Relaxed point defects in ZrTaN2 (P63/mmc)

Each is one defect in a periodic cell, named by the atoms that it adds and removes. Nearby atoms may have rearranged, and its site needn't be the most stable one. Unless it was free, the lattice is the bulk crystal's, which may come from another functional.

One interstitial H atom (HN28Ta14Zr14), relaxed in r2SCAN with the lattice free:
57
Lattice="6.1368 5.3146 0 1.5342 -7.9719 0 0 0 -11.0734" pbc="T T T"
N 1.534 -6.188 -9.636
N 3.069 -3.542 -9.623
N 6.128 -3.548 -9.636
N 1.544 -0.89 -9.636
N 4.602 -0.887 -9.621
N 3.067 1.774 -9.621
N 6.139 1.773 -9.621
Ta 1.538 -4.427 -8.304
Ta 4.601 -4.426 -8.304
Ta 3.068 -1.774 -8.304
Ta 6.1 -1.748 -8.304
H 0 0.001 -8.304
Ta 1.573 0.908 -8.304
Ta 4.603 0.887 -8.304
Ta 6.136 3.5 -8.304
N 1.534 -6.188 -6.973
N 3.069 -3.542 -6.985
N 6.128 -3.548 -6.973
N 1.544 -0.89 -6.973
N 4.602 -0.887 -6.987
N 3.067 1.774 -6.987
N 6.139 1.773 -6.987
Zr 3.067 -5.307 -5.523
Zr 1.542 -2.658 -5.523
Zr 4.598 -2.662 -5.523
Zr 0 0.001 -5.519
Zr 3.087 -0.012 -5.525
Zr 6.139 0.022 -5.525
Zr 4.583 2.649 -5.525
N 1.535 -4.427 -4.074
N 4.602 -4.428 -4.074
N 3.069 -1.771 -4.074
N 6.136 -1.768 -4.085
N 1.537 0.886 -4.085
N 4.603 0.887 -4.071
N 6.136 3.542 -4.085
Ta 1.536 -6.204 -2.768
Ta 3.069 -3.542 -2.768
Ta 6.14 -3.539 -2.768
Ta 1.53 -0.884 -2.768
Ta 4.598 -0.885 -2.768
Ta 3.071 1.776 -2.768
Ta 6.139 1.768 -2.768
N 1.535 -4.427 -1.462
N 4.602 -4.428 -1.462
N 3.069 -1.771 -1.462
N 6.136 -1.768 -1.451
N 1.537 0.886 -1.451
N 4.603 0.887 -1.464
N 6.136 3.542 -1.451
Zr 3.067 -5.307 -0.012
Zr 1.542 -2.658 -0.012
Zr 4.598 -2.662 -0.012
Zr 0 0.001 -0.016
Zr 3.087 -0.012 -0.01
Zr 6.139 0.022 -0.01
Zr 4.583 2.649 -0.01
